Relaxed structures from a DFT study of interstitial H in amorphous In-Ga-Zn oxide (In:Ga:Zn = 2:3:1)

They can include metastable forms and reference structures, such as a clean host or a free molecule. Learned potentials proposed many of the starting structures, and made any amorphous part.

A periodic cell (Ga36HIn24O102Zn12, charge -1), relaxed in HSE06:
175
Lattice="12.9229 0 0 0 12.9229 0 0 0 12.9229" pbc="T T T"
O 3.566 2.304 0.134
Zn 12.589 3.502 0.103
O 7.433 8.418 0.062
Ga 2.888 4.042 0.198
O 1.206 4.633 0.492
Zn 5.884 4.629 0.586
O 1.667 7.813 0.551
O 8.706 2.687 0.664
Zn 1.218 11.342 0.693
Ga 9.501 4.335 0.768
O 8.097 5.577 0.811
Ga 12.166 8.809 0.988
Zn 10.498 11.588 0.963
O 6.36 1.127 1.093
O 4.485 8.305 1.138
O 5.703 10.944 1.072
Ga 2.876 9.081 1.179
O 10.479 9.61 1.164
O 3.809 12.659 1.208
O 1.145 0.271 1.302
O 11.747 2.161 1.269
Ga 7.096 12.242 1.297
Ga 2.735 1.164 1.416
O 3.968 4.874 1.457
O 8.882 12.768 1.619
In 1.013 6.202 1.824
In 6.342 9.056 1.754
Ga 7.382 2.428 1.881
O 12.105 7.193 1.887
O 0.126 10.192 1.881
Zn 4.335 6.672 2.044
Ga 12.559 0.774 2.136
O 6.253 3.801 2.254
O 8.08 9.98 2.541
O 2.622 2.556 2.617
O 9.9 4.442 2.603
O 2.898 10.257 2.608
Zn 7.818 6.045 2.732
O 11.374 12.38 2.661
O 6.252 7.183 2.791
Ga 9.627 9.085 2.753
Zn 11.375 3.114 2.887
O 12.829 4.518 2.85
In 4.531 11.559 2.914
O 2.534 6.86 3.106
In 4.271 3.691 3.238
O 6.565 12.282 3.158
In 11.077 6.093 3.347
O 9.339 7.295 3.276
In 9.591 0.296 3.521
O 0.283 1.745 3.612
O 8.006 1.944 3.572
Ga 1.151 3.404 3.665
Ga 12.451 10.537 3.665
O 5.606 9.83 3.852
O 10.751 9.841 4.071
Zn 2.43 9.405 4.218
O 4.325 0.27 4.31
Zn 7.412 10.685 4.258
O 10.599 1.962 4.405
In 6.374 0.904 4.519
O 2.534 4.305 4.504
O 4.77 5.727 4.458
O 7.592 5.179 4.644
In 5.554 7.916 4.626
O 0.566 9.205 4.56
In 8.996 3.411 4.726
O 5.486 2.926 4.777
Ga 2.977 6.193 4.774
O 12.869 11.974 4.817
O 12.428 6.229 4.862
O 8.404 12.468 5.069
O 10.175 5.016 5.25
O 3.594 8.164 5.323
Ga 5.973 4.599 5.402
In 12.528 1.26 5.479
O 8.242 9.345 5.527
O 0.129 3.466 5.623
In 8.666 6.675 5.734
O 2.741 10.684 5.832
H 10.203 7.518 5.889
In 0.333 7.672 5.996
In 3.697 0.997 6.076
Ga 11.836 4.881 6.116
In 10.283 9.473 6.137
Ga 1.236 11.648 6.08
O 1.584 0.572 6.365
O 2.085 6.173 6.384
O 6.611 7.523 6.386
O 6.097 0.717 6.587
O 8.092 3.138 6.667
In 1.777 4.081 6.778
O 3.435 2.848 6.872
Ga 3.306 9.225 6.902
Ga 8.475 12.148 6.873
O 5.548 4.995 7.112
O 11.944 8.751 7.138
O 6.963 11.019 7.167
Ga 7.391 9.157 7.252
O 10.022 11.242 7.254
O 11.786 1.097 7.396
O 12.689 5.883 7.443
O 10.912 3.787 7.478
O 1.658 8.537 7.532
O 0.231 11.203 7.589
Ga 7.126 1.824 7.665
O 8.6 5.911 7.738
Ga 9.149 4.16 7.848
Ga 5.386 11.822 7.798
O 3.804 12.891 7.926
O 8.578 0.71 8.028
Ga 5.705 6.62 7.978
O 4.542 10.127 7.977
O 4.035 7.528 8.096
O 9.05 8.956 8.118
Ga 2.31 6.773 8.293
Zn 1.963 1.084 8.358
O 0.913 2.767 8.352
Ga 0.138 9.526 8.443
Ga 12.159 12.518 8.38
Ga 12.004 2.724 8.516
In 4.427 3.707 8.509
O 2.592 4.895 8.675
O 6.253 2.765 8.949
O 6.624 8.056 8.881
Ga 9.834 10.576 9.08
Ga 12.406 6.046 9.231
O 6.004 12.767 9.255
In 8.834 7.249 9.384
O 0.679 0.074 9.532
O 10.751 12.294 9.529
Ga 9.644 0.853 9.598
O 8.988 3.686 9.614
O 5.38 5.413 9.632
O 11.483 9.766 9.566
O 3.355 2.115 9.659
O 1.019 7 9.712
In 4.824 8.967 9.709
Ga 4.309 0.508 9.862
O 12.404 4.333 9.897
O 10.926 6.876 9.897
O 1.361 9.827 9.893
O 8.263 11.132 9.921
O 11.11 1.965 10.003
In 1.624 3.59 10.234
In 7.076 4.117 10.374
Ga 1.534 11.555 10.493
O 3.273 12.079 10.631
Zn 10.61 3.921 10.712
Ga 7.174 12.584 10.717
O 8.007 5.983 10.85
O 3.578 7.687 10.822
Ga 11.109 8.485 10.842
O 8.387 1.068 10.891
O 9.291 8.677 10.952
Ga 4.353 6.034 11.087
O 5.649 10.201 11.097
O 3.125 4.683 11.407
In 1.58 8.322 11.391
O 5.364 0.385 11.53
In 12.435 0.691 11.454
In 7.73 9.914 11.596
O 0.652 2.421 11.681
O 0.454 11.833 11.909
O 6.107 3.353 12.034
O 12.417 8.527 12.091
O 5.628 6.177 12.41
Ga 7.419 6.72 12.405
In 4.391 11.427 12.368
O 7.638 11.838 12.412
O 10.867 4.404 12.523
O 10.828 12.914 12.513
Ga 5.325 1.811 12.633
O 2.622 10.212 12.644
Zn 9.231 0.984 12.754

A periodic cell (Ga36HIn24O102Zn12, charge -1), relaxed in r2SCAN:
175
Lattice="12.9229 0 0 0 12.9229 0 0 0 12.9229" pbc="T T T"
Zn 12.586 3.456 0.02
O 7.438 8.444 0.093
O 3.603 2.366 0.2
Ga 2.862 4.089 0.249
Zn 6.224 4.504 0.448
O 1.139 4.596 0.496
O 1.762 7.743 0.564
O 8.624 2.692 0.651
Zn 1.221 11.33 0.692
Ga 9.518 4.281 0.777
O 8.09 5.546 0.804
Zn 10.411 11.562 0.868
O 6.298 1.15 1.023
Ga 12.182 8.803 0.996
O 10.482 9.597 1.149
O 5.7 10.984 1.111
O 11.687 2.151 1.2
O 4.548 8.398 1.152
Ga 2.896 9.067 1.183
O 3.79 12.66 1.205
O 1.163 0.241 1.346
Ga 7.035 12.309 1.275
Ga 2.737 1.183 1.44
Zn 4.746 6.6 1.525
O 3.646 5.08 1.625
O 8.833 12.767 1.613
In 1.088 6.178 1.841
In 6.391 9.127 1.811
Ga 7.318 2.399 1.895
O 12.132 7.176 1.852
O 0.187 10.139 1.916
Ga 12.53 0.775 2.055
O 6.128 3.784 2.168
O 11.376 12.313 2.538
O 2.534 2.594 2.613
O 9.877 4.402 2.628
O 8.128 9.982 2.616
O 2.905 10.228 2.634
Zn 7.848 6.074 2.716
Ga 9.651 9.042 2.75
O 6.291 7.201 2.754
Zn 11.385 3.067 2.858
O 12.776 4.531 2.884
In 4.489 11.583 2.951
In 4.183 3.767 3.218
O 6.545 12.39 3.21
In 11.157 6.056 3.313
O 9.38 7.254 3.312
O 2.12 7.148 3.404
In 9.555 0.267 3.507
Ga 12.313 10.733 3.531
O 0.148 1.763 3.575
O 7.958 1.951 3.573
Ga 1.093 3.394 3.711
O 5.689 9.883 3.912
Zn 2.244 9.119 4.014
O 10.843 9.701 4.01
O 4.155 0.408 4.194
Zn 7.405 10.829 4.23
O 10.522 1.964 4.399
In 6.14 1.093 4.472
O 2.499 4.361 4.493
O 4.707 5.855 4.492
In 9.002 3.501 4.642
O 7.583 5.234 4.574
In 5.455 7.938 4.613
O 5.475 3.081 4.729
Ga 2.892 6.236 4.801
O 0.577 9.671 4.825
O 12.461 6.33 4.871
O 12.381 12.026 4.91
O 8.88 11.907 4.994
O 10.202 5.166 5.264
Ga 5.96 4.728 5.372
O 3.523 8.318 5.364
In 12.368 1.268 5.489
O 0.159 3.49 5.604
In 8.713 6.753 5.619
O 8.652 8.826 5.664
O 2.716 11.039 5.907
Ga 0.914 11.413 5.909
In 0.354 7.748 6.029
In 3.387 0.474 6.112
Ga 11.919 4.96 6.131
In 10.452 9.829 6.083
O 1.296 0.457 6.231
H 5.022 12.169 6.24
O 7.004 0.688 6.294
O 2.082 6.129 6.446
O 6.534 7.557 6.383
O 8.236 3.348 6.617
O 3.495 2.58 6.786
In 1.904 3.92 6.752
Ga 3.198 9.485 6.82
Ga 8.457 12.291 6.791
O 5.58 4.983 7.115
O 11.85 8.737 7.127
O 7.15 10.865 7.052
Ga 7.515 9.032 7.289
O 11.026 3.812 7.43
O 10.083 11.404 7.39
O 11.711 1.116 7.472
O 12.642 6.025 7.465
O 1.652 8.62 7.504
Ga 7.42 1.954 7.555
O 0.09 11.158 7.567
Ga 5.495 11.636 7.637
O 8.803 6.1 7.654
Ga 9.308 4.338 7.78
Ga 5.699 6.61 7.992
O 4.517 10.086 7.981
O 8.758 0.787 8.066
O 3.334 0.013 8.152
Zn 1.59 0.831 8.227
O 4.048 7.451 8.211
Ga 2.356 6.697 8.278
O 9.109 9.028 8.262
Ga 11.892 12.412 8.324
O 0.949 2.663 8.367
In 4.485 3.555 8.416
Ga 0.105 9.517 8.467
Ga 12.025 2.731 8.569
O 2.654 4.785 8.64
O 6.385 2.733 8.806
O 6.677 8.009 8.906
O 5.864 12.704 9.085
Ga 9.768 10.596 9.174
Ga 12.45 6.05 9.27
In 8.898 7.289 9.443
O 9.07 3.834 9.534
O 11.495 9.8 9.601
O 0.453 12.874 9.553
Ga 9.628 0.893 9.69
O 5.432 5.369 9.658
O 1.099 6.976 9.7
In 4.818 8.924 9.704
O 10.675 12.29 9.717
Ga 4.157 0.471 9.779
O 3.613 2.275 9.904
O 12.435 4.314 9.878
O 1.368 9.806 9.898
O 8.131 11.16 9.902
O 10.98 6.884 9.998
O 11.075 2.02 10.072
In 1.78 3.447 10.237
In 7.127 4.098 10.253
Ga 1.43 11.533 10.532
Ga 7.056 12.619 10.619
Zn 10.636 3.989 10.71
O 3.123 12.175 10.782
O 8.253 1.142 10.859
O 8.009 6.004 10.872
O 3.661 7.671 10.944
Ga 11.149 8.532 10.893
O 9.328 8.755 11.03
Ga 4.389 5.984 11.086
O 5.604 10.203 11.106
O 5.353 0.351 11.439
In 12.342 0.638 11.409
In 1.641 8.297 11.4
O 3.11 4.729 11.469
In 7.692 9.966 11.612
O 0.666 2.341 11.66
O 6.142 3.318 11.899
O 0.337 11.766 11.969
O 12.486 8.535 12.114
Ga 7.445 6.763 12.41
In 4.351 11.435 12.368
O 7.608 11.913 12.393
O 10.708 0.011 12.499
Ga 5.279 1.816 12.502
O 10.869 4.424 12.534
O 5.619 6.148 12.543
Zn 9.082 0.958 12.708
O 2.596 10.181 12.651

A periodic cell (Ga36HIn24O102Zn12, charge -1), relaxed in HSE06:
175
Lattice="12.9229 0 0 0 12.9229 0 0 0 12.9229" pbc="T T T"
Zn 12.594 3.478 0.023
O 7.406 8.441 0.086
O 3.606 2.373 0.196
Ga 2.868 4.097 0.256
Zn 6.253 4.493 0.427
O 1.151 4.611 0.519
O 1.761 7.758 0.551
O 8.631 2.701 0.67
Zn 1.235 11.346 0.713
Ga 9.521 4.289 0.787
O 8.095 5.554 0.802
Zn 10.421 11.595 0.875
O 6.314 1.153 0.997
Ga 12.172 8.815 0.996
O 5.694 10.985 1.107
O 11.726 2.167 1.22
O 4.542 8.396 1.173
Ga 2.902 9.076 1.17
O 10.485 9.619 1.171
O 3.795 12.667 1.198
Ga 7.028 12.314 1.257
O 1.176 0.251 1.384
Ga 2.749 1.19 1.44
Zn 4.77 6.597 1.52
O 3.66 5.081 1.622
O 8.824 12.776 1.61
In 1.088 6.203 1.835
In 6.382 9.131 1.805
Ga 7.316 2.392 1.897
O 12.141 7.189 1.855
O 0.171 10.153 1.921
Ga 12.547 0.792 2.087
O 6.113 3.763 2.141
O 11.369 12.346 2.547
O 2.551 2.599 2.613
O 9.897 4.423 2.628
O 8.115 9.964 2.619
O 2.902 10.229 2.627
Zn 7.869 6.112 2.718
O 6.298 7.216 2.765
Ga 9.654 9.06 2.764
Zn 11.403 3.091 2.867
O 12.794 4.559 2.905
In 4.481 11.589 2.935
In 4.188 3.772 3.204
O 6.515 12.418 3.181
In 11.165 6.074 3.314
O 9.406 7.268 3.3
O 2.107 7.144 3.409
In 9.553 0.289 3.496
Ga 12.313 10.734 3.542
O 0.166 1.789 3.598
O 7.952 1.961 3.578
Ga 1.11 3.415 3.71
O 5.674 9.89 3.894
Zn 2.24 9.126 4.015
O 10.822 9.744 4.036
O 4.164 0.388 4.215
Zn 7.379 10.868 4.186
O 10.528 1.969 4.386
In 6.135 1.095 4.477
O 2.516 4.364 4.491
O 4.708 5.874 4.489
In 9.01 3.496 4.645
O 7.585 5.228 4.576
In 5.453 7.955 4.611
O 5.473 3.088 4.706
Ga 2.894 6.238 4.796
O 0.568 9.656 4.837
O 12.413 6.363 4.898
O 12.451 12.054 4.87
O 8.822 11.962 4.963
O 10.194 5.154 5.27
Ga 5.948 4.735 5.357
O 3.525 8.324 5.363
In 12.393 1.274 5.491
O 0.169 3.511 5.617
In 8.706 6.709 5.646
O 8.673 8.759 5.696
O 2.705 11.024 5.922
Ga 0.917 11.41 5.919
In 0.359 7.746 6.046
In 3.386 0.467 6.113
Ga 11.915 4.966 6.138
In 10.445 9.767 6.107
H 5.013 12.135 6.234
O 1.305 0.455 6.258
O 6.96 0.682 6.304
O 2.082 6.132 6.44
O 6.515 7.558 6.374
O 8.255 3.324 6.614
O 3.479 2.581 6.784
In 1.905 3.927 6.754
Ga 3.19 9.472 6.83
Ga 8.425 12.271 6.773
O 5.576 4.98 7.104
O 11.857 8.722 7.146
O 7.13 10.837 7.052
Ga 7.509 9.009 7.295
O 10.025 11.36 7.344
O 11.027 3.82 7.439
O 11.73 1.126 7.46
Ga 7.418 1.943 7.549
O 12.657 6.016 7.473
O 1.642 8.62 7.518
O 0.06 11.153 7.561
Ga 5.478 11.618 7.645
O 8.797 6.076 7.669
Ga 9.305 4.316 7.787
Ga 5.677 6.607 7.978
O 4.492 10.076 8.003
O 3.368 0.022 8.145
O 8.746 0.766 8.05
Zn 1.631 0.856 8.242
O 4.033 7.442 8.215
Ga 2.348 6.686 8.278
O 9.086 9.003 8.289
Ga 11.948 12.45 8.341
O 0.953 2.673 8.381
In 4.482 3.545 8.398
Ga 0.086 9.522 8.48
Ga 12.032 2.744 8.572
O 2.655 4.777 8.632
O 6.381 2.742 8.783
O 6.655 7.993 8.894
Ga 9.768 10.601 9.132
O 5.873 12.674 9.097
Ga 12.448 6.044 9.272
O 9.051 3.822 9.538
In 8.898 7.268 9.451
O 11.463 9.784 9.606
O 0.482 12.881 9.561
Ga 9.633 0.876 9.666
O 5.416 5.36 9.65
O 1.1 6.962 9.707
In 4.821 8.909 9.705
O 10.683 12.281 9.663
Ga 4.179 0.462 9.78
O 3.613 2.264 9.883
O 12.419 4.312 9.873
O 1.331 9.808 9.921
O 8.158 11.142 9.919
O 10.979 6.879 9.991
O 11.079 2.003 10.054
In 1.8 3.44 10.234
In 7.108 4.103 10.233
Ga 1.445 11.532 10.551
Ga 7.07 12.597 10.622
Zn 10.628 3.978 10.705
O 3.144 12.157 10.768
O 8.273 1.106 10.85
O 7.985 5.997 10.863
O 3.653 7.666 10.937
Ga 11.126 8.519 10.898
Ga 4.384 5.98 11.082
O 9.305 8.685 11.073
O 5.607 10.18 11.103
O 5.356 0.35 11.436
In 12.361 0.661 11.417
In 1.628 8.285 11.393
O 3.106 4.723 11.47
O 0.665 2.364 11.649
In 7.694 9.946 11.604
O 6.159 3.306 11.881
O 0.368 11.812 11.984
O 12.468 8.537 12.116
Ga 7.446 6.763 12.404
In 4.365 11.43 12.357
O 7.596 11.883 12.388
O 10.723 0.032 12.482
Ga 5.281 1.818 12.494
O 10.858 4.411 12.53
O 5.62 6.137 12.536
Zn 9.091 0.975 12.702
O 2.606 10.199 12.654
